Relaxed structures from a DFT study of the hcp Ru(0001) / 15 atomic planes of Ta-terminated rock-salt TaN(111) / hcp Ru(0001) junction

They can include metastable forms and reference structures, such as a clean host or a free molecule. Learned potentials proposed many of the starting structures, and made any amorphous part.

The stack (N21Ru40Ta24), relaxed in r2SCAN under constraints:
85
Lattice="5.4007 0 0 -2.7003 4.6771 0 0 0 53" pbc="T T F"
Ru 0 1.559 6.5
Ru 2.7 1.559 6.5
Ru -1.35 3.898 6.5
Ru 1.35 3.898 6.5
Ru 0 0 8.633
Ru 2.7 0 8.633
Ru -1.35 2.339 8.633
Ru 1.35 2.339 8.633
Ru 0.001 1.561 10.769
Ru 2.692 1.561 10.759
Ru -1.344 3.893 10.756
Ru 1.356 3.907 10.754
Ru 0.036 0.002 12.877
Ru 2.703 0.001 12.888
Ru 4.033 2.311 12.873
Ru 1.337 2.372 12.875
Ru 2.576 1.53 15.049
Ru -1.272 3.811 15.042
Ru 1.388 4.006 15.033
Ru 0.006 1.566 15.056
Ta 3.665 1.617 17.243
Ta 0.879 0.067 17.259
Ta 0.893 3.077 17.264
N 2.737 0.032 18.352
N 2.707 3.161 18.568
N -0.075 1.516 18.695
Ta 1.829 1.49 19.71
Ta -0.818 3.252 19.784
Ta 1.622 4.636 19.88
N 3.559 1.726 21.018
N -1.853 4.65 21.045
N 0.856 2.881 21.149
Ta 0.068 4.659 22.233
Ta -0.165 1.323 22.375
Ta 2.603 3.157 22.438
N -0.871 3.088 23.43
N 1.659 1.46 23.609
N 1.522 4.547 23.803
Ta 3.48 1.638 24.832
Ta -1.971 4.46 24.786
Ta 0.595 2.976 25.011
N 2.472 0.065 26.025
N -0.202 1.241 26.212
N 2.494 2.937 26.21
Ta -0.975 3.005 27.333
Ta 1.445 4.381 27.383
Ta 1.591 1.339 27.562
N 3.549 1.413 28.55
N -2.151 4.391 28.704
N 0.597 2.865 28.817
Ta -0.261 4.585 29.841
Ta 2.438 2.705 29.924
Ta -0.329 1.314 30.097
N -1.238 3.069 31.141
N 1.482 4.256 31.213
N 1.544 1.231 31.3
Ta 3.446 1.316 32.404
Ta 0.468 2.724 32.439
Ta -2.142 4.445 32.603
N 2.342 2.779 33.61
N -0.244 4.419 33.706
N -0.319 1.276 33.905
Ta 1.545 1.298 35.036
Ta -1.255 2.849 35.017
Ta 1.524 4.329 35.042
Ru 0.938 0.397 37.231
Ru 2.386 2.836 37.233
Ru 3.684 0.603 37.254
Ru -0.204 2.807 37.251
Ru -0.322 1.275 39.4
Ru 2.342 1.272 39.419
Ru -1.65 3.584 39.413
Ru 1.043 3.642 39.405
Ru 1.021 0.488 41.529
Ru 3.723 0.503 41.533
Ru -0.315 2.834 41.533
Ru 2.375 2.836 41.518
Ru -0.326 1.274 43.655
Ru 2.374 1.274 43.655
Ru -1.677 3.612 43.655
Ru 1.024 3.612 43.655
Ru 1.024 0.494 45.788
Ru 3.724 0.494 45.788
Ru -0.326 2.833 45.788
Ru 2.374 2.833 45.788

The stack (N21Ru40Ta24), relaxed in r2SCAN under constraints:
85
Lattice="5.4007 0 0 -2.7003 4.6771 0 0 0 53" pbc="T T F"
Ru 0 1.559 6.5
Ru 2.7 1.559 6.5
Ru -1.35 3.898 6.5
Ru 1.35 3.898 6.5
Ru 0 0 8.633
Ru 2.7 0 8.633
Ru -1.35 2.339 8.633
Ru 1.35 2.339 8.633
Ru 0.004 1.569 10.76
Ru 2.705 1.553 10.754
Ru -1.359 3.9 10.753
Ru 1.349 3.901 10.77
Ru -0.017 0.032 12.872
Ru -1.352 2.344 12.886
Ru 1.387 2.336 12.873
Ru -0.019 4.65 12.88
Ru 2.785 1.472 15.032
Ru -1.465 3.887 15.035
Ru 0.036 1.692 15.057
Ru 1.35 3.893 15.054
Ta 4.954 0.713 17.241
Ta 2.211 2.356 17.26
Ta -0.38 3.894 17.264
N 4.032 2.339 18.384
N 1.377 0.694 18.577
N 1.356 3.933 18.68
Ta 0.38 2.277 19.685
Ta 3.202 0.926 19.867
Ta 3.176 3.728 19.881
N -0.344 3.895 20.927
N 5.003 0.685 21.11
N 2.028 2.372 21.156
Ta 4.005 2.381 22.215
Ta 1.436 0.66 22.325
Ta 1.178 3.958 22.442
N 0.378 2.194 23.604
N 3.096 3.888 23.577
N 3.099 1.023 23.651
Ta -0.41 3.94 24.749
Ta 4.782 0.638 24.921
Ta 2.143 2.492 24.975
N -1.339 2.398 25.973
N 1.219 0.782 26.122
N 1.028 3.845 26.32
Ta 3.021 0.932 27.348
Ta 2.945 3.788 27.306
Ta 0.125 2.265 27.564
N -0.694 4.034 28.537
N 2.017 2.239 28.741
N 4.74 0.54 28.76
Ta 3.937 2.308 29.857
Ta 0.968 3.707 29.926
Ta 1.148 0.608 30.095
N 3.111 0.724 31.135
N 2.787 3.646 31.215
N 0.151 2.182 31.303
Ta -0.732 3.873 32.388
Ta 1.968 2.001 32.47
Ta 4.759 0.593 32.582
N 3.814 2.241 33.603
N 1.069 3.656 33.709
N 1.09 0.546 33.898
Ta 2.924 0.61 35.005
Ta 0.129 2.129 35.024
Ta 2.877 3.621 35.049
Ru 1.219 2.132 37.246
Ru 3.799 2.143 37.23
Ru -0.322 4.4 37.247
Ru 2.418 4.622 37.23
Ru 1.108 0.587 39.395
Ru 3.77 0.583 39.408
Ru -0.226 2.896 39.402
Ru 2.47 2.958 39.413
Ru 1.114 2.146 41.528
Ru 3.808 2.147 41.513
Ru -0.247 4.477 41.53
Ru 2.452 4.495 41.524
Ru 1.106 0.586 43.65
Ru 3.806 0.586 43.65
Ru -0.244 2.924 43.65
Ru 2.456 2.924 43.65
Ru 1.106 2.145 45.783
Ru 3.806 2.145 45.783
Ru -0.244 4.483 45.783
Ru 2.456 4.483 45.783

The stack (N21Ru40Ta24), relaxed in r2SCAN under constraints:
85
Lattice="5.4007 0 0 -2.7003 4.6771 0 0 0 53" pbc="T T F"
Ru 0 1.559 6.5
Ru 2.7 1.559 6.5
Ru -1.35 3.898 6.5
Ru 1.35 3.898 6.5
Ru 0 0 8.633
Ru 2.7 0 8.633
Ru -1.35 2.339 8.633
Ru 1.35 2.339 8.633
Ru 0.003 1.554 10.752
Ru 2.705 1.571 10.757
Ru -1.35 3.901 10.772
Ru 1.342 3.901 10.76
Ru 2.685 0.032 12.867
Ru -1.315 2.338 12.878
Ru 1.346 2.339 12.884
Ru 2.679 4.654 12.881
Ru 0.078 1.482 15.035
Ru 2.732 1.69 15.033
Ru 1.218 3.886 15.049
Ru -1.348 3.897 15.053
Ta 2.32 3.859 17.234
Ta 2.251 0.7 17.25
Ta -0.469 2.372 17.28
N 4.084 0.753 18.393
N 1.382 2.296 18.535
N -1.439 3.973 18.683
Ta 0.464 3.944 19.679
Ta 3.244 2.244 19.805
Ta 0.288 0.861 19.884
N 2.201 0.798 21.012
N 2.224 3.771 21.027
N -0.483 2.616 21.151
Ta 4.099 0.839 22.195
Ta 1.251 2.292 22.409
Ta -1.479 4.156 22.407
N 3.148 2.391 23.409
N 0.369 3.981 23.586
N 0.153 0.951 23.783
Ta 2.091 0.976 24.76
Ta 2.173 3.861 24.853
Ta -0.777 2.527 24.971
N 3.846 0.751 26.045
N 1.147 2.517 26.148
N -1.554 4.269 26.234
Ta 3.073 2.495 27.32
Ta 0.114 1.158 27.422
Ta 0.207 4.065 27.533
N 2.152 4.076 28.51
N 1.915 1.053 28.701
N -0.839 2.628 28.872
Ta 3.77 0.871 29.872
Ta 1.052 2.741 29.881
Ta -1.786 4.178 30.095
N 2.777 2.404 31.141
N 0.076 1.247 31.246
N 0.106 4.227 31.278
Ta 2.014 4.16 32.399
Ta -0.94 2.771 32.472
Ta 1.832 1.065 32.606
N 3.738 1.047 33.603
N 0.924 2.718 33.747
N -1.781 4.251 33.892
Ta -0.015 1.15 35.05
Ta 2.772 2.637 35.009
Ta 0.052 4.31 35.033
Ru 1.084 1.128 37.234
Ru 3.651 1.115 37.232
Ru -0.431 3.324 37.252
Ru 2.224 3.532 37.25
Ru 2.318 0.303 39.417
Ru 5.025 0.359 39.405
Ru 0.957 2.673 39.401
Ru 3.618 2.674 39.406
Ru 0.963 1.111 41.525
Ru 3.654 1.111 41.513
Ru -0.401 3.442 41.528
Ru 2.302 3.458 41.533
Ru 2.306 0.334 43.652
Ru 5.006 0.334 43.652
Ru 0.956 2.673 43.652
Ru 3.656 2.673 43.652
Ru 0.956 1.114 45.785
Ru 3.656 1.114 45.785
Ru -0.395 3.452 45.785
Ru 2.306 3.452 45.785

One of the parted halves (N21Ru20Ta24), relaxed in r2SCAN with the first 8 atoms held:
65
Lattice="5.4007 0 0 -2.7003 4.6771 0 0 0 53" pbc="T T F"
Ru 0 1.559 6.5
Ru 2.7 1.559 6.5
Ru -1.35 3.898 6.5
Ru 1.35 3.898 6.5
Ru 0 0 8.633
Ru 2.7 0 8.633
Ru -1.35 2.339 8.633
Ru 1.35 2.339 8.633
Ru 0.001 1.56 10.77
Ru 2.692 1.56 10.76
Ru -1.344 3.893 10.755
Ru 1.356 3.906 10.753
Ru 0.035 0 12.881
Ru 2.702 0 12.887
Ru 4.033 2.31 12.87
Ru 1.337 2.373 12.874
Ru -1.279 3.809 15.035
Ru 1.386 4.007 15.033
Ru 2.567 1.526 15.054
Ru 0.004 1.565 15.054
Ta 3.664 1.62 17.234
Ta 0.881 0.073 17.259
Ta 0.897 3.085 17.276
N 2.73 0.024 18.377
N 2.731 3.178 18.569
N -0.078 1.517 18.682
Ta 1.83 1.517 19.678
Ta -0.798 3.234 19.828
Ta 1.637 4.635 19.888
N 0.843 0.032 20.998
N 3.587 1.705 21.065
N 0.889 2.874 21.139
Ta 0.02 4.638 22.194
Ta -0.085 1.355 22.428
Ta 2.607 3.234 22.379
N -0.923 3.091 23.441
N 1.788 1.549 23.586
N 1.511 4.547 23.758
Ta -1.936 4.584 24.734
Ta 3.591 1.602 24.888
Ta 0.614 2.961 24.96
N 2.544 0.052 26.065
N 2.541 3.012 26.105
N -0.152 1.214 26.254
Ta -0.951 2.993 27.289
Ta 1.591 1.49 27.496
Ta 1.534 4.328 27.458
N 3.493 1.427 28.47
N -2.044 4.472 28.687
N 0.518 2.829 28.87
Ta 2.426 2.766 29.887
Ta -0.213 4.599 29.879
Ta -0.473 1.26 30.04
N -1.181 3.038 31.09
N 1.42 1.229 31.272
N 1.482 4.216 31.311
Ta 3.376 1.307 32.396
Ta 0.419 2.689 32.549
Ta -2.128 4.255 32.633
N -0.234 4.462 33.634
N 2.23 2.68 33.703
N -0.372 1.047 33.834
Ta -1.267 2.699 34.84
Ta 1.447 1.097 34.974
Ta 1.394 4.191 34.984

One of the parted halves (Ru20), relaxed in r2SCAN with the first 8 atoms held:
20
Lattice="5.4007 0 0 -2.7003 4.6771 0 0 0 53" pbc="T T F"
Ru -0.326 1.274 43.655
Ru 2.374 1.274 43.655
Ru -1.677 3.612 43.655
Ru 1.024 3.612 43.655
Ru 1.024 0.494 45.788
Ru 3.724 0.494 45.788
Ru -0.326 2.833 45.788
Ru 2.374 2.833 45.788
Ru 1.023 0.496 37.319
Ru 3.724 0.496 37.319
Ru -0.327 2.835 37.319
Ru 2.373 2.835 37.319
Ru -0.327 1.274 39.372
Ru 2.373 1.274 39.372
Ru -1.677 3.613 39.372
Ru 1.023 3.612 39.372
Ru 1.023 0.499 41.522
Ru 3.724 0.499 41.522
Ru -0.327 2.838 41.522
Ru 2.373 2.838 41.522
